Relaxed structures from a DFT study of one triplet O2 molecule in hydrogenated amorphous silicon carbonitride (SiCN:H) with 39% H (modelled as Si36N22C28H54)

They can include metastable forms, forms that only their symmetry keeps from distorting, and reference structures, such as a clean host or a free molecule. Many lattices were held, and may come from another functional. Learned potentials proposed many of the starting structures, and made any amorphous part.

A cell of the film with one added O2 (28 C, 54 H, 22 N, 2 O and 36 Si atoms, net moment 2 μB), relaxed in r2SCAN+rVV10:
142
Lattice="11.2505 -0.0813 -0.3651 -0.0861 11.3931 0.3412 -0.3669 0.3356 11.7494" pbc="T T T"
Si 7.004 0.377 -0.076
H 9.155 2.805 0.115
C 9.45 3.863 0.101
Si 10.953 8.018 0.122
H 3.517 0.792 0.214
H 5.968 1.371 0.319
H 0.145 5.862 0.293
Si 3.998 6.299 0.34
Si 2.513 8.656 0.351
Si 5.413 8.976 0.371
H 9.25 9.582 0.448
N 9.457 8.62 0.69
Si 8.139 7.492 0.93
N 0.981 9.246 0.864
N 2.607 7.078 1.031
H 9.533 4.202 1.134
N -0.028 6.459 1.102
N 3.903 9.403 1.164
H 6.023 5.157 1.28
C 6.598 8.329 1.645
C 5.165 5.683 1.715
H 8.827 11.144 1.696
C 7.749 11.288 1.841
H 9.648 6.201 2.043
Si 1.338 6.676 2.139
H 7.746 0.758 2.174
H 4.584 4.935 2.274
N 8.716 6.551 2.283
Si 0.914 9.532 2.555
H 9.314 9.332 2.796
Si 7.091 9.781 2.764
H -0.079 10.599 2.782
Si 5.73 7.08 2.851
Si 3.932 9.299 2.939
H 10.992 4.57 3.007
N 0.533 7.941 3.114
H 2.013 1.1 3.264
N 2.127 5.663 3.263
H 4.165 2.964 3.377
N 2.392 9.911 3.387
H 5.27 11.343 3.383
H 9.681 1.026 3.549
H 9.38 4.173 3.583
N 4.206 7.654 3.592
C 5.424 10.269 3.567
H 1.77 4.794 3.655
C 8.626 9.204 3.651
C 10.443 4.171 3.861
Si 8.58 7.338 3.855
H 10.74 3.129 3.996
N 6.898 6.967 4.157
C 1.863 0.892 4.328
H 5.3 2.027 4.379
C 4.441 2.71 4.409
Si 3.059 6.595 4.43
C 9.351 0.622 4.512
H 8.294 0.886 4.648
H 0.861 1.257 4.578
H 6.072 4.881 4.586
H 5.455 10.138 4.658
Si 0.316 7.971 4.827
Si 9.524 10.161 4.947
Si 1.797 10.485 4.928
H 6.515 6.926 5.097
C 10.018 6.96 5.117
H 9.912 1.134 5.305
Si 2.991 1.966 5.292
Si 4.979 4.252 5.339
C 0.086 9.804 5.323
Si 10.522 5.178 5.431
N 1.906 7.477 5.395
N 1.914 3.276 5.536
N 3.653 5.4 5.562
H 0.993 2.932 5.796
H 8.285 4.511 6.133
Si 2.321 4.628 6.485
C 9.284 4.458 6.59
H 7.909 9.26 6.565
C 8.99 9.476 6.614
C 2.433 9.991 6.611
N 0.758 5.268 6.715
H 5.028 10.708 6.726
H 6.413 2.94 6.773
H 9.51 3.397 6.778
Si 9.892 7.826 6.844
N 3.546 1.356 6.858
C 5.591 3.64 7.007
Si 2.12 8.092 6.99
H 6.789 6.021 7.072
Si 0.628 9.991 7.141
Si 3.727 11.002 7.404
H 0.682 5.963 7.464
H 8.922 0.569 7.569
H 4.262 7.465 7.638
Si 4.22 2.682 7.848
C 0.428 8.227 7.806
H 6.388 8.376 7.956
C 3.029 4.144 8.138
Si 6.359 4.988 8.072
Si 9.311 10.558 8.098
N 9.025 7.019 8.155
C 3.32 7.43 8.207
Si 9.253 5.275 8.259
H 6.403 11.169 8.447
H 2.146 3.798 8.702
C -0.066 10.679 8.735
N 6.044 8.582 8.894
H 6.035 1.762 9.035
H 10.541 4.989 8.967
H 8.001 3.419 9.114
C 7.824 4.506 9.131
Si 3.601 5.694 9.07
N 3.809 10.454 9.05
H 0.27 11.635 9.147
N 5.338 5.818 9.198
C 4.978 1.856 9.313
Si 0.452 8.966 9.522
C 8.428 9.787 9.547
Si 6.615 10.136 9.49
Si 3.506 8.753 9.558
Si 8.86 7.931 9.672
Si 5.931 7.251 10.02
O 10.48 1.646 10.156
H 4.946 2.556 10.159
N 10.53 8.139 10.182
Si 4.231 11.616 10.283
H 2.453 1.687 10.433
N 1.973 8.942 10.371
H 8.942 10.264 10.387
H 7.598 1.408 10.767
C 2.991 5.402 10.827
Si 7.729 5.079 10.907
H 1.893 5.389 10.874
C 7.636 6.994 10.895
C 2.85 0.807 10.96
H 3.324 4.372 11.027
C 4.519 7.944 10.995
O 10.506 0.917 11.142
C 5.717 10.72 11.074
H 10.066 4.253 11.375
H 1.942 11.491 11.405
H 6.472 4.58 11.526

A cell of the film with one added O2 (28 C, 54 H, 22 N, 2 O and 36 Si atoms, net moment 2 μB), relaxed in r2SCAN+rVV10:
142
Lattice="11.2505 -0.0813 -0.3651 -0.0861 11.3931 0.3412 -0.3669 0.3356 11.7494" pbc="T T T"
Si 7.026 0.378 -0.087
H 9.226 2.805 0.025
C 9.491 3.871 0.042
Si 10.951 8.025 0.122
H 3.554 0.795 0.229
H 6.009 1.399 0.288
H 0.147 5.87 0.295
Si 3.993 6.308 0.339
Si 2.51 8.668 0.351
Si 5.413 8.983 0.37
H 9.243 9.585 0.442
N 9.454 8.626 0.689
Si 8.137 7.496 0.928
N 0.977 9.258 0.863
N 2.604 7.089 1.031
O 0.881 2.076 1.113
H 9.604 4.175 1.083
N -0.029 6.467 1.103
N 3.902 9.411 1.164
H 6.019 5.165 1.275
O 1.501 3.092 1.405
C 6.597 8.334 1.644
C 5.161 5.689 1.712
H 8.831 11.152 1.708
C 7.751 11.293 1.842
H 9.645 6.201 2.04
Si 1.337 6.684 2.14
H 7.739 0.764 2.172
H 4.581 4.94 2.271
N 8.714 6.555 2.281
Si 0.913 9.542 2.555
Si 5.728 7.086 2.85
H 9.313 9.338 2.793
Si 7.091 9.787 2.763
H -0.077 10.611 2.785
Si 3.931 9.305 2.938
H 11.001 4.579 3.001
N 0.531 7.951 3.114
H 2.069 1.079 3.254
N 2.126 5.676 3.266
H 4.159 2.975 3.374
N 2.391 9.915 3.388
H 5.27 11.35 3.38
H 9.684 1.033 3.544
H 9.384 4.182 3.567
H 1.783 4.794 3.643
N 4.206 7.662 3.593
C 8.626 9.21 3.649
C 5.424 10.276 3.565
C 10.445 4.18 3.851
Si 8.579 7.344 3.853
H 10.741 3.138 3.987
N 6.898 6.974 4.156
C 1.879 0.897 4.315
H 5.301 2.04 4.37
C 4.44 2.722 4.405
Si 3.057 6.605 4.432
C 9.352 0.631 4.507
H 0.872 1.277 4.522
H 8.296 0.899 4.643
H 6.068 4.895 4.584
H 5.455 10.147 4.657
Si 0.316 7.981 4.826
Si 9.523 10.17 4.944
Si 1.797 10.492 4.93
H 6.515 6.936 5.095
C 10.019 6.968 5.114
H 9.916 1.141 5.299
Si 2.994 1.973 5.29
Si 4.977 4.263 5.336
C 0.086 9.815 5.324
Si 10.52 5.186 5.422
N 1.905 7.488 5.397
N 1.913 3.28 5.533
N 3.65 5.408 5.562
H 0.992 2.934 5.79
H 8.277 4.533 6.114
Si 2.317 4.633 6.482
C 9.273 4.47 6.575
H 7.907 9.268 6.561
C 8.988 9.484 6.61
C 2.432 10.001 6.614
N 0.754 5.273 6.71
H 5.027 10.713 6.726
H 6.412 2.952 6.77
H 9.49 3.406 6.761
Si 9.892 7.835 6.842
N 3.549 1.364 6.856
C 5.588 3.651 7.003
Si 2.117 8.101 6.992
H 6.775 6.038 7.07
Si 0.626 10.004 7.145
Si 3.727 11.01 7.405
H 0.678 5.967 7.459
H 8.916 0.574 7.567
H 4.259 7.473 7.639
Si 4.221 2.69 7.845
C 0.426 8.239 7.806
H 6.387 8.378 7.955
C 3.026 4.15 8.136
Si 6.351 5 8.067
Si 9.307 10.564 8.096
Si 9.247 5.283 8.245
N 9.022 7.027 8.151
C 3.317 7.438 8.208
H 6.402 11.172 8.445
H 2.143 3.803 8.7
C -0.071 10.688 8.742
H 0.339 0.252 8.825
H 10.537 4.992 8.946
N 6.043 8.586 8.892
H 6.041 1.769 9.023
H 7.99 3.429 9.1
C 7.818 4.516 9.12
Si 3.596 5.701 9.07
N 3.81 10.464 9.052
N 5.332 5.823 9.201
C 4.985 1.863 9.307
Si 0.449 8.975 9.523
C 8.427 9.791 9.545
Si 6.614 10.139 9.488
Si 3.504 8.761 9.559
Si 8.859 7.936 9.671
Si 5.927 7.256 10.02
H 4.959 2.564 10.152
N 10.528 8.143 10.183
Si 4.24 11.626 10.283
N 1.971 8.953 10.37
H 8.942 10.273 10.382
H 2.481 1.714 10.461
H 7.644 1.375 10.755
C 2.983 5.412 10.826
Si 7.736 5.084 10.898
H 1.885 5.404 10.874
C 7.634 6.998 10.893
C 2.872 0.824 10.975
H 3.311 4.38 11.029
C 4.517 7.952 10.995
C 5.722 10.725 11.073
H 10.088 4.303 11.285
H 1.956 11.518 11.423
H 6.493 4.573 11.536

A cell of the film with one added O2 (28 C, 54 H, 22 N, 2 O and 36 Si atoms, net moment 2 μB), relaxed in r2SCAN+rVV10:
142
Lattice="11.2505 -0.0813 -0.3651 -0.0861 11.3931 0.3412 -0.3669 0.3356 11.7494" pbc="T T T"
Si 7.015 0.378 -0.08
H 9.174 2.807 0.092
C 9.435 3.874 0.117
Si 10.954 8.025 0.119
H 3.544 0.758 0.235
H 5.983 1.379 0.306
H 0.151 5.873 0.287
Si 3.997 6.304 0.336
Si 2.514 8.664 0.348
Si 5.416 8.979 0.368
H 9.245 9.583 0.438
N 9.458 8.624 0.688
Si 8.14 7.495 0.928
N 0.981 9.256 0.86
N 2.607 7.085 1.028
N -0.027 6.466 1.099
H 9.47 4.19 1.16
N 3.906 9.407 1.161
H 6.021 5.16 1.276
C 6.6 8.332 1.644
C 5.164 5.687 1.712
H 8.83 11.147 1.701
C 7.751 11.29 1.842
H 9.65 6.203 2.04
Si 1.34 6.681 2.136
H 7.744 0.76 2.174
H 4.582 4.939 2.27
N 8.718 6.554 2.281
Si 0.916 9.538 2.552
Si 5.731 7.083 2.848
H 9.314 9.333 2.792
Si 7.093 9.783 2.763
H -0.076 10.606 2.781
Si 3.933 9.302 2.936
H 10.989 4.575 3.006
N 0.534 7.947 3.111
H 2.005 1.105 3.263
N 2.128 5.668 3.26
H 4.166 2.967 3.373
N 2.394 9.917 3.384
H 5.272 11.346 3.382
H 9.682 1.03 3.546
H 9.38 4.173 3.59
N 4.207 7.658 3.589
C 8.628 9.206 3.649
C 5.426 10.271 3.565
H 1.77 4.799 3.65
C 10.444 4.174 3.863
Si 8.581 7.34 3.853
H 10.745 3.133 3.995
N 6.899 6.969 4.155
C 1.862 0.895 4.328
H 5.301 2.03 4.375
C 4.442 2.713 4.405
Si 3.061 6.599 4.427
C 9.352 0.625 4.509
H 8.295 0.888 4.645
H 0.86 1.259 4.584
H 6.073 4.884 4.579
H 5.456 10.14 4.657
Si 0.318 7.974 4.824
Si 9.526 10.165 4.944
Si 1.799 10.488 4.926
H 6.517 6.927 5.094
C 10.021 6.962 5.115
H 9.913 1.137 5.302
Si 2.993 1.969 5.29
Si 4.981 4.256 5.334
C 0.088 9.807 5.32
Si 10.526 5.182 5.432
N 1.908 7.481 5.392
N 1.917 3.28 5.534
N 3.656 5.404 5.558
H 0.996 2.936 5.796
H 8.293 4.503 6.139
Si 2.325 4.631 6.483
C 9.293 4.46 6.595
H 7.912 9.265 6.563
C 8.993 9.479 6.61
C 2.435 9.995 6.609
N 0.763 5.272 6.716
H 5.03 10.711 6.723
H 6.418 2.946 6.768
H 9.527 3.401 6.789
Si 9.894 7.83 6.841
N 3.55 1.36 6.855
C 5.595 3.645 7.002
Si 2.122 8.094 6.988
H 6.794 6.026 7.067
Si 0.63 9.994 7.139
Si 3.73 11.005 7.402
H 0.687 5.965 7.465
H 8.92 0.571 7.555
H 4.264 7.471 7.637
Si 4.227 2.684 7.844
C 0.43 8.229 7.803
H 6.394 8.378 7.952
C 3.034 4.146 8.135
Si 6.362 4.994 8.067
Si 9.313 10.563 8.093
N 9.023 7.028 8.152
C 3.322 7.434 8.205
Si 9.255 5.285 8.26
H 6.407 11.172 8.444
H 2.151 3.8 8.699
C -0.064 10.682 8.733
N 6.051 8.586 8.89
H 6.047 1.762 9.019
H 10.543 5.015 8.973
N 3.814 10.459 9.049
H 7.999 3.425 9.11
C 7.826 4.512 9.129
Si 3.604 5.697 9.067
N 5.34 5.823 9.194
H 0.275 11.634 9.15
C 4.992 1.857 9.304
Si 0.453 8.969 9.519
C 8.434 9.794 9.545
Si 6.621 10.139 9.487
Si 3.507 8.758 9.556
Si 8.862 7.938 9.671
O 10.271 1.906 9.799
Si 5.933 7.256 10.016
H 4.966 2.557 10.15
N 10.532 8.143 10.18
O 0.072 2.607 10.281
Si 4.245 11.62 10.28
N 1.974 8.948 10.367
H 8.95 10.278 10.381
H 2.509 1.72 10.469
H 7.62 1.398 10.766
C 2.992 5.407 10.824
Si 7.724 5.084 10.905
H 1.894 5.393 10.868
C 7.636 6.999 10.893
C 2.877 0.814 10.97
H 3.325 4.376 11.025
C 4.521 7.949 10.992
C 5.726 10.721 11.072
H 10.066 4.307 11.433
H 1.95 11.517 11.385
H 6.463 4.586 11.516

A cell of the film with one added O2 (28 C, 54 H, 22 N, 2 O and 36 Si atoms, net moment 2 μB), relaxed in r2SCAN+rVV10:
142
Lattice="11.2505 -0.0813 -0.3651 -0.0861 11.3931 0.3412 -0.3669 0.3356 11.7494" pbc="T T T"
Si 7.013 0.362 -0.091
H 9.213 2.789 0.023
C 9.476 3.855 0.04
Si 10.939 8.009 0.118
H 3.543 0.783 0.224
H 5.998 1.383 0.284
H 0.136 5.854 0.291
Si 3.981 6.291 0.335
Si 2.498 8.651 0.347
Si 5.4 8.967 0.366
H 9.231 9.569 0.438
N 9.442 8.609 0.685
Si 8.125 7.48 0.924
N 0.965 9.242 0.859
N 2.592 7.073 1.027
O 0.938 2.162 1.071
H 9.588 4.161 1.08
N -0.041 6.45 1.099
N 3.89 9.395 1.16
H 6.006 5.148 1.272
O 1.602 3.136 1.407
C 6.585 8.319 1.64
C 5.149 5.674 1.709
H 8.819 11.136 1.703
C 7.739 11.277 1.837
H 9.632 6.184 2.037
Si 1.325 6.668 2.137
H 7.727 0.748 2.167
H 4.568 4.925 2.267
N 8.701 6.538 2.277
Si 0.901 9.525 2.551
Si 5.716 7.07 2.846
H 9.301 9.322 2.789
Si 7.079 9.771 2.758
H -0.088 10.595 2.78
Si 3.919 9.289 2.934
H 10.993 4.559 2.998
N 0.518 7.935 3.11
H 2.057 1.061 3.248
N 2.114 5.662 3.264
H 4.147 2.96 3.368
N 2.379 9.899 3.385
H 5.258 11.335 3.376
H 9.67 1.016 3.54
H 9.372 4.17 3.561
H 1.775 4.778 3.638
N 4.194 7.646 3.59
C 8.614 9.194 3.645
C 5.412 10.26 3.561
C 10.433 4.164 3.847
Si 8.567 7.328 3.849
H 10.724 3.12 3.986
N 6.886 6.958 4.152
C 1.866 0.881 4.31
H 5.288 2.025 4.366
C 4.428 2.707 4.399
Si 3.046 6.59 4.429
C 9.339 0.615 4.503
H 0.86 1.262 4.515
H 8.283 0.882 4.64
H 6.057 4.879 4.58
H 5.444 10.131 4.652
Si 0.304 7.965 4.822
Si 9.51 10.154 4.94
Si 1.785 10.476 4.926
H 6.503 6.92 5.091
C 10.006 6.952 5.11
H 9.903 1.125 5.295
Si 2.982 1.958 5.284
Si 4.965 4.247 5.331
C 0.073 9.8 5.32
Si 10.508 5.17 5.418
N 1.893 7.473 5.393
N 1.901 3.265 5.527
N 3.638 5.393 5.558
H 0.979 2.92 5.782
H 8.265 4.516 6.11
Si 2.305 4.618 6.478
C 9.262 4.453 6.571
H 7.894 9.252 6.557
C 8.975 9.467 6.606
C 2.419 9.986 6.61
N 0.742 5.258 6.706
H 5.014 10.698 6.723
H 6.399 2.936 6.766
H 9.479 3.39 6.757
Si 9.879 7.819 6.838
N 3.536 1.349 6.851
C 5.575 3.634 6.999
Si 2.104 8.086 6.988
H 6.764 6.021 7.065
Si 0.614 9.989 7.141
Si 3.715 10.995 7.401
H 0.666 5.952 7.455
H 8.903 0.558 7.563
H 4.246 7.458 7.635
Si 4.208 2.674 7.841
C 0.413 8.223 7.802
H 6.375 8.362 7.95
C 3.013 4.134 8.132
Si 6.339 4.984 8.063
N 9.01 7.011 8.147
Si 9.294 10.547 8.092
Si 9.234 5.266 8.241
C 3.304 7.422 8.204
H 6.39 11.157 8.441
H 2.131 3.788 8.696
C -0.084 10.673 8.738
H 10.525 4.975 8.943
N 6.03 8.57 8.888
H 6.027 1.753 9.02
N 3.797 10.448 9.048
H 7.978 3.413 9.096
C 7.806 4.5 9.115
Si 3.583 5.686 9.065
N 5.32 5.807 9.196
H 0.239 11.629 9.162
C 4.971 1.848 9.303
Si 0.436 8.959 9.519
C 8.414 9.774 9.541
Si 6.602 10.123 9.484
Si 3.491 8.746 9.555
Si 8.847 7.92 9.667
Si 5.915 7.24 10.015
H 4.944 2.549 10.148
N 10.516 8.127 10.179
Si 4.226 11.61 10.279
N 1.959 8.937 10.366
H 8.93 10.257 10.378
H 2.466 1.696 10.456
H 7.632 1.358 10.75
C 2.972 5.395 10.822
Si 7.723 5.068 10.893
H 1.874 5.384 10.871
C 7.621 6.982 10.889
C 2.86 0.808 10.972
H 3.302 4.364 11.024
C 4.504 7.936 10.991
C 5.709 10.709 11.069
H 10.074 4.287 11.283
H 1.944 11.502 11.425
H 6.479 4.557 11.531

A cell of the film with one added O2 (28 C, 54 H, 22 N, 2 O and 36 Si atoms, net moment 2 μB), relaxed in r2SCAN+rVV10:
142
Lattice="11.2505 -0.0813 -0.3651 -0.0861 11.3931 0.3412 -0.3669 0.3356 11.7494" pbc="T T T"
Si 6.975 0.369 -0.073
H 9.176 2.796 0.041
C 9.44 3.862 0.057
Si 10.902 8.015 0.135
H 3.503 0.784 0.245
H 5.958 1.389 0.304
H 0.099 5.86 0.309
Si 3.944 6.298 0.352
Si 2.461 8.657 0.364
Si 5.364 8.974 0.384
H 9.195 9.575 0.454
N 9.406 8.616 0.703
Si 8.089 7.487 0.942
N 0.929 9.248 0.876
N 2.555 7.079 1.044
H 9.552 4.168 1.098
N -0.078 6.457 1.117
O 0.908 2.162 1.161
N 3.853 9.401 1.177
H 5.97 5.154 1.29
O 1.569 3.165 1.404
C 5.112 5.68 1.726
C 6.548 8.325 1.658
H 8.782 11.142 1.72
C 7.702 11.284 1.855
H 9.596 6.192 2.054
H 7.691 0.755 2.186
Si 1.288 6.675 2.154
H 4.531 4.932 2.285
N 8.665 6.545 2.295
Si 0.865 9.531 2.568
H 9.264 9.329 2.806
Si 7.042 9.777 2.776
H -0.125 10.601 2.798
Si 5.68 7.077 2.864
H 10.956 4.565 3.014
Si 3.883 9.296 2.952
N 0.482 7.941 3.127
H 2.026 1.066 3.264
N 2.077 5.669 3.282
H 4.114 2.965 3.386
N 2.342 9.905 3.402
H 5.221 11.341 3.393
H 9.634 1.024 3.558
H 9.336 4.175 3.579
N 4.158 7.653 3.607
C 5.375 10.267 3.578
H 1.738 4.785 3.656
C 8.578 9.201 3.662
C 10.397 4.17 3.864
Si 8.531 7.335 3.866
H 10.689 3.127 4.003
N 6.85 6.965 4.169
C 1.832 0.888 4.326
H 5.254 2.031 4.386
C 4.393 2.713 4.418
Si 3.009 6.597 4.447
C 9.303 0.622 4.522
H 0.825 1.27 4.527
H 6.021 4.886 4.598
H 8.247 0.89 4.659
H 5.407 10.138 4.67
Si 0.267 7.972 4.84
Si 1.748 10.483 4.944
Si 9.474 10.161 4.958
H 6.467 6.927 5.109
C 9.97 6.959 5.128
H 9.868 1.132 5.313
Si 2.946 1.965 5.302
Si 4.929 4.254 5.349
C 0.037 9.807 5.338
Si 10.471 5.177 5.435
N 1.857 7.48 5.411
N 1.865 3.271 5.545
N 3.601 5.399 5.576
H 0.943 2.925 5.801
H 8.228 4.524 6.128
Si 2.268 4.624 6.495
C 9.225 4.461 6.588
H 7.858 9.258 6.575
C 8.939 9.474 6.624
C 2.382 9.993 6.628
N 0.705 5.264 6.723
H 4.978 10.704 6.741
H 6.363 2.943 6.784
H 9.442 3.397 6.774
N 3.5 1.356 6.869
Si 9.843 7.826 6.855
C 5.539 3.642 7.016
Si 2.068 8.093 7.006
H 6.728 6.028 7.082
Si 0.577 9.996 7.158
Si 3.678 11.002 7.418
H 0.629 5.958 7.472
H 8.867 0.564 7.581
H 4.21 7.465 7.652
C 0.377 8.23 7.819
Si 4.171 2.681 7.859
H 6.337 8.37 7.968
C 2.977 4.141 8.149
Si 6.303 4.991 8.08
Si 9.257 10.554 8.109
N 8.974 7.018 8.165
C 3.268 7.43 8.221
Si 9.198 5.273 8.259
H 6.353 11.164 8.459
H 2.094 3.795 8.714
C -0.121 10.679 8.755
N 5.993 8.578 8.906
H 5.99 1.761 9.04
H 10.489 4.982 8.96
H 7.941 3.42 9.113
C 7.769 4.507 9.133
Si 3.547 5.693 9.082
N 3.76 10.456 9.066
N 5.284 5.814 9.213
H 0.203 11.636 9.18
C 4.934 1.855 9.322
Si 0.4 8.966 9.537
Si 6.565 10.131 9.502
Si 3.455 8.753 9.572
C 8.377 9.781 9.559
Si 8.81 7.927 9.684
Si 5.879 7.247 10.033
H 4.906 2.556 10.166
N 10.479 8.134 10.196
Si 4.189 11.617 10.298
N 1.922 8.943 10.384
H 8.894 10.264 10.396
H 2.43 1.706 10.479
H 7.593 1.367 10.768
C 2.937 5.402 10.838
Si 7.686 5.075 10.911
H 1.839 5.392 10.887
C 7.585 6.989 10.906
C 2.822 0.814 10.991
H 3.267 4.371 11.04
C 4.468 7.943 11.008
C 5.672 10.716 11.087
H 10.037 4.293 11.3
H 1.905 11.508 11.439
H 6.443 4.564 11.548

A cell of the film with one added O2 (28 C, 54 H, 22 N, 2 O and 36 Si atoms, net moment 2 μB), relaxed in r2SCAN+rVV10:
142
Lattice="11.2505 -0.0813 -0.3651 -0.0861 11.3931 0.3412 -0.3669 0.3356 11.7494" pbc="T T T"
Si 7.054 0.356 -0.104
H 9.213 2.783 0.056
C 9.496 3.845 0.053
Si 10.98 8.006 0.108
H 3.573 0.782 0.206
H 6.03 1.363 0.283
H 0.175 5.851 0.283
Si 4.019 6.296 0.322
Si 2.538 8.655 0.335
Si 5.442 8.966 0.354
H 9.267 9.559 0.418
N 9.483 8.603 0.675
N 1.005 9.243 0.848
Si 8.166 7.473 0.913
N 2.632 7.077 1.015
H 9.598 4.17 1.089
N 0.001 6.449 1.091
N 3.932 9.396 1.149
H 6.058 5.188 1.229
C 6.626 8.313 1.627
C 5.193 5.681 1.688
H 8.87 11.098 1.664
C 7.795 11.256 1.811
H 9.679 6.187 2.024
H 7.808 0.722 2.148
Si 1.369 6.67 2.126
O 7.016 3.112 2.242
H 4.638 4.906 2.235
N 8.745 6.531 2.266
Si 0.942 9.527 2.539
Si 7.123 9.764 2.741
Si 5.755 7.07 2.835
H 9.344 9.313 2.781
H -0.051 10.593 2.77
Si 3.961 9.295 2.924
N 0.562 7.936 3.099
N 2.167 5.66 3.246
H 2.023 1.101 3.253
H 5.308 11.339 3.347
H 4.181 2.947 3.365
O 7.49 3.081 3.373
H -0.114 4.606 3.388
N 2.42 9.909 3.373
H 9.68 1.018 3.539
H 9.471 4.271 3.506
C 5.458 10.265 3.542
H 1.819 4.787 3.637
N 4.236 7.65 3.582
C 8.654 9.187 3.635
C 10.51 4.179 3.845
Si 8.608 7.322 3.838
H 10.703 3.115 3.999
N 6.927 6.947 4.138
C 1.874 0.888 4.317
H 5.298 2.011 4.388
C 4.447 2.704 4.402
Si 3.086 6.593 4.42
C 9.363 0.605 4.502
H 8.304 0.855 4.646
H 0.869 1.247 4.568
H 6.062 4.9 4.572
H 5.491 10.147 4.635
Si 0.343 7.966 4.812
Si 9.548 10.148 4.931
Si 1.82 10.48 4.914
H 6.544 6.915 5.077
C 10.048 6.953 5.101
H 9.922 1.119 5.294
Si 2.997 1.964 5.285
Si 4.987 4.249 5.327
C 0.111 9.798 5.309
Si 10.557 5.176 5.418
N 1.931 7.474 5.381
N 1.922 3.274 5.532
N 3.666 5.396 5.557
H 0.997 2.935 5.783
H 8.306 4.518 6.089
Si 2.337 4.623 6.481
H 7.933 9.248 6.549
C 9.3 4.453 6.555
C 9.014 9.464 6.598
C 2.457 9.987 6.597
H 6.435 2.937 6.747
H 9.516 3.388 6.738
N 0.781 5.27 6.72
H 5.051 10.711 6.707
N 3.562 1.351 6.847
Si 9.92 7.818 6.828
C 5.612 3.634 6.987
Si 2.144 8.087 6.976
H 6.805 6.019 7.054
Si 0.653 9.989 7.13
Si 3.751 10.998 7.388
H 0.706 5.966 7.466
H 8.941 0.555 7.554
H 4.286 7.457 7.625
Si 4.246 2.674 7.833
C 0.454 8.225 7.791
H 6.42 8.357 7.938
C 3.054 4.133 8.129
Si 6.379 4.982 8.052
N 9.053 7.007 8.137
Si 9.333 10.546 8.082
Si 9.273 5.262 8.228
C 3.344 7.422 8.192
H 6.433 11.152 8.427
H 2.173 3.786 8.695
C -0.045 10.673 8.727
H 10.562 4.967 8.93
N 6.073 8.566 8.874
H 6.071 1.749 9.002
N 3.839 10.447 9.034
H 8.017 3.408 9.082
C 7.846 4.496 9.103
Si 3.624 5.686 9.057
N 5.36 5.806 9.184
H 0.278 11.63 9.15
C 5.016 1.845 9.29
Si 3.531 8.746 9.542
Si 0.477 8.96 9.508
C 8.456 9.771 9.531
Si 6.643 10.119 9.471
Si 8.889 7.916 9.656
Si 5.956 7.238 10.003
H 4.994 2.544 10.136
N 10.558 8.126 10.168
Si 4.269 11.608 10.266
H 2.505 1.691 10.432
N 1.999 8.939 10.355
H 8.971 10.255 10.367
H 7.662 1.366 10.737
C 3.012 5.397 10.813
Si 7.76 5.063 10.88
H 1.913 5.385 10.859
C 7.663 6.978 10.877
C 2.898 0.805 10.952
H 3.344 4.367 11.015
C 4.544 7.937 10.977
C 5.75 10.705 11.055
H 10.103 4.25 11.309
H 1.985 11.496 11.399
H 6.505 4.562 11.499
